Relaxed crystal structures

Y2GaSi (P21/m), relaxed in r2SCAN:
{"group": "P2_1/m", "cell": {"a": 5.782, "b": 3.947, "c": 8.392, "beta": 107.84}, "sites": [["Y", "2e", 0.2077, 0.25, 0.4277], ["Y", "2e", 0.7143, 0.25, 0.9308], ["Ga", "2e", 0.6382, 0.25, 0.2869], ["Si", "2e", 0.14, 0.25, 0.7875]]}

Sc2ZrGa (P4/mmm), relaxed in r2SCAN:
{"group": "P4/mmm", "cell": {"a": 4.351, "c": 4.429}, "sites": [["Ga", "1a", 0, 0, 0], ["Zr", "1c", 0.5, 0.5, 0], ["Sc", "2e", 0, 0.5, 0.5]]}

ScZr2Ga (P4/mmm), relaxed in r2SCAN:
{"group": "P4/mmm", "cell": {"a": 4.332, "c": 4.361}, "sites": [["Ga", "1a", 0, 0, 0], ["Sc", "1c", 0.5, 0.5, 0], ["Zr", "2e", 0, 0.5, 0.5]]}

Sc2ZrGa (Cmcm), relaxed in r2SCAN:
{"group": "Cmcm", "cell": {"a": 6.16, "b": 10.852, "c": 5.004}, "sites": [["Ga", "4c", 0, 0.1658, 0.25], ["Zr", "4c", 0, 0.6768, 0.25], ["Sc", "8g", 0.2443, 0.9164, 0.25]]}

HfTi2Ga (Cmcm), relaxed in r2SCAN:
{"group": "Cmcm", "cell": {"a": 5.809, "b": 10.209, "c": 4.735}, "sites": [["Ga", "4c", 0, 0.1664, 0.25], ["Hf", "4c", 0, 0.6701, 0.25], ["Ti", "8g", 0.236, 0.9216, 0.25]]}

HfZr2Ga (P4/mmm), relaxed in r2SCAN:
{"group": "P4/mmm", "cell": {"a": 4.331, "c": 4.321}, "sites": [["Ga", "1a", 0, 0, 0], ["Hf", "1c", 0.5, 0.5, 0], ["Zr", "2e", 0, 0.5, 0.5]]}

La2YGa (P4/mmm), relaxed in r2SCAN:
{"group": "P4/mmm", "cell": {"a": 4.756, "c": 5.094}, "sites": [["Ga", "1a", 0, 0, 0], ["Y", "1c", 0.5, 0.5, 0], ["La", "2e", 0, 0.5, 0.5]]}

Sc2ZrGa (P-3m1), relaxed in r2SCAN:
{"group": "P-3m1", "cell": {"a": 4.845, "c": 24.859}, "sites": [["Sc", "1a", 0, 0, 0], ["Zr", "2c", 0, 0, 0.1287], ["Sc", "2c", 0, 0, 0.2557], ["Sc", "2c", 0, 0, 0.3773], ["Sc", "1b", 0, 0, 0.5], ["Zr", "2d", "1/3", "2/3", 0.0708], ["Ga", "2d", "1/3", "2/3", 0.194], ["Sc", "2d", "1/3", "2/3", 0.3163], ["Ga", "2d", "1/3", "2/3", 0.4387], ["Sc", "2d", "1/3", "2/3", 0.561], ["Ga", "2d", "1/3", "2/3", 0.6837], ["Sc", "2d", "1/3", "2/3", 0.8055], ["Zr", "2d", "1/3", "2/3", 0.9386]]}

Sc2HfGa (P-3m1), relaxed in r2SCAN:
{"group": "P-3m1", "cell": {"a": 4.841, "c": 24.623}, "sites": [["Sc", "1a", 0, 0, 0], ["Hf", "2c", 0, 0, 0.1248], ["Sc", "2c", 0, 0, 0.2538], ["Sc", "2c", 0, 0, 0.3759], ["Sc", "1b", 0, 0, 0.5], ["Hf", "2d", "1/3", "2/3", 0.069], ["Ga", "2d", "1/3", "2/3", 0.1915], ["Sc", "2d", "1/3", "2/3", 0.3146], ["Ga", "2d", "1/3", "2/3", 0.4381], ["Sc", "2d", "1/3", "2/3", 0.5617], ["Ga", "2d", "1/3", "2/3", 0.6854], ["Sc", "2d", "1/3", "2/3", 0.8085], ["Hf", "2d", "1/3", "2/3", 0.939]]}

HfTi2Ga (P-3m1), relaxed in r2SCAN:
{"group": "P-3m1", "cell": {"a": 4.602, "c": 22.984}, "sites": [["Hf", "1a", 0, 0, 0], ["Hf", "2c", 0, 0, 0.1304], ["Ti", "2c", 0, 0, 0.2543], ["Hf", "2c", 0, 0, 0.3747], ["Hf", "1b", 0, 0, 0.5], ["Ti", "2d", "1/3", "2/3", 0.0694], ["Ga", "2d", "1/3", "2/3", 0.1938], ["Ti", "2d", "1/3", "2/3", 0.3124], ["Ga", "2d", "1/3", "2/3", 0.4372], ["Ti", "2d", "1/3", "2/3", 0.5616], ["Ga", "2d", "1/3", "2/3", 0.686], ["Ti", "2d", "1/3", "2/3", 0.8051], ["Ti", "2d", "1/3", "2/3", 0.94]]}

Sc2TiGa (P-3m1), relaxed in r2SCAN:
{"group": "P-3m1", "cell": {"a": 4.737, "c": 24.376}, "sites": [["Sc", "1a", 0, 0, 0], ["Ti", "2c", 0, 0, 0.1189], ["Sc", "2c", 0, 0, 0.2464], ["Sc", "2c", 0, 0, 0.3734], ["Sc", "1b", 0, 0, 0.5], ["Ti", "2d", "1/3", "2/3", 0.0745], ["Ga", "2d", "1/3", "2/3", 0.189], ["Sc", "2d", "1/3", "2/3", 0.3117], ["Ga", "2d", "1/3", "2/3", 0.437], ["Sc", "2d", "1/3", "2/3", 0.563], ["Ga", "2d", "1/3", "2/3", 0.6904], ["Sc", "2d", "1/3", "2/3", 0.8256], ["Ti", "2d", "1/3", "2/3", 0.9493]]}

Sc2ZrGa (P-3m1), relaxed in r2SCAN:
{"group": "P-3m1", "cell": {"a": 4.859, "c": 49.466}, "sites": [["Sc", "1a", 0, 0, 0], ["Zr", "2c", 0, 0, 0.0646], ["Zr", "2c", 0, 0, 0.1296], ["Sc", "2c", 0, 0, 0.193], ["Sc", "2c", 0, 0, 0.2539], ["Sc", "2c", 0, 0, 0.3157], ["Sc", "2c", 0, 0, 0.377], ["Sc", "2c", 0, 0, 0.4386], ["Sc", "1b", 0, 0, 0.5], ["Zr", "2d", "1/3", "2/3", 0.0337], ["Zr", "2d", "1/3", "2/3", 0.1003], ["Ga", "2d", "1/3", "2/3", 0.1618], ["Sc", "2d", "1/3", "2/3", 0.2234], ["Ga", "2d", "1/3", "2/3", 0.2849], ["Sc", "2d", "1/3", "2/3", 0.3463], ["Ga", "2d", "1/3", "2/3", 0.4078], ["Sc", "2d", "1/3", "2/3", 0.4692], ["Ga", "2d", "1/3", "2/3", 0.5307], ["Sc", "2d", "1/3", "2/3", 0.5922], ["Ga", "2d", "1/3", "2/3", 0.6536], ["Sc", "2d", "1/3", "2/3", 0.7151], ["Ga", "2d", "1/3", "2/3", 0.7766], ["Sc", "2d", "1/3", "2/3", 0.8377], ["Zr", "2d", "1/3", "2/3", 0.9045], ["Zr", "2d", "1/3", "2/3", 0.9682]]}

Sc2ZrGa (Pnma), relaxed in r2SCAN:
{"group": "Pnma", "cell": {"a": 7.392, "b": 8.394, "c": 5.767}, "sites": [["Zr", "4c", 0.0315, 0.25, 0.8842], ["Sc", "8d", 0.181, 0.0557, 0.3524], ["Ga", "4c", 0.8833, 0.25, 0.4315]]}
